Relaxed point defects in Y5LaSb2W4O24 (P2)

Each is one defect in a periodic cell, named by the atoms that it adds and removes. Nearby atoms may have rearranged, and its site needn't be the most stable one. Unless it was free, the lattice is the bulk crystal's, which may come from another functional.

One W vacancy (La2O48Sb4W7Y10), relaxed in PBEsol:
71
Lattice="7.6956 -5.357 -0.0227 7.6956 5.357 -0.0227 -18.189 0 11.117" pbc="T T T"
La 11.444 -1.741 0.115
La 3.712 -1.535 0.068
O 6.102 2.365 0.218
O 6.132 -3.145 0.33
O 9.534 -0.128 0.51
O 3.773 1.605 1.283
O 3.366 -3.402 1.528
O -0.621 -0.223 1.635
W 9.394 1.4 1.581
Sb 5.533 1.086 1.716
O 0.721 -2.413 1.838
O 7.347 0.367 1.765
O 7.998 -2.242 1.911
Sb -0.856 1.6 2.111
O 4.609 -0.731 2.31
O 4.176 4.401 2.363
O 1.759 -4.529 3.357
O 5.534 2.119 3.429
O -2.205 2.219 3.425
Y 0.478 -1.091 3.588
O 0.256 1.096 3.654
Y 0.677 4.24 3.748
O 2.738 -1.855 3.922
O 2.618 3.142 4.029
W -3.279 -1.516 4.054
W 4.552 -1.443 4.098
O -1.586 -0.765 4.231
O 6.253 -0.621 4.264
O -3.826 -0.089 5.201
O 0.234 -2.598 5.298
O 4.036 -0.017 5.259
Y -1.301 1.187 5.418
Y -1.459 -4.108 5.546
Y -5.344 1.676 5.521
O 0.202 2.838 5.465
Y 2.329 1.667 5.62
O -3.12 2.744 5.698
O -3.184 -2.667 5.77
O 0.783 -0.047 5.792
O -6.94 0.037 5.943
O -1.45 -0.566 6.809
O -5.583 -1.985 7.035
W 0.238 -1.427 6.964
W -7.401 -1.443 7.109
O -9.109 -0.497 7.124
O -5.668 3.363 7.098
Y -3.542 -1.051 7.333
Y -3.545 4.264 7.404
O -0.66 2.121 7.634
O -8.505 2.368 7.619
O -4.789 0.845 7.674
O -4.816 -4.625 7.752
O -7.346 4.778 8.676
O -7.124 -1.014 8.83
O -3.63 -2.504 9.039
O -2.648 0.361 9.14
O -11.367 -2.432 9.162
Sb -8.534 1.069 9.219
Sb -8.471 -4.257 9.388
O -10.594 0.279 9.378
W -4.652 1.345 9.429
W -12.273 1.335 9.509
O -6.392 -3.64 9.592
O -6.34 1.97 9.601
O -4.818 -0.249 10.299
O -8.833 -2.675 10.435
O -8.919 2.38 10.7
O -12.575 -0.09 10.852
Y -10.51 4.051 10.936
Y -10.553 -1.358 11.046
O -16.237 -0.125 10.963
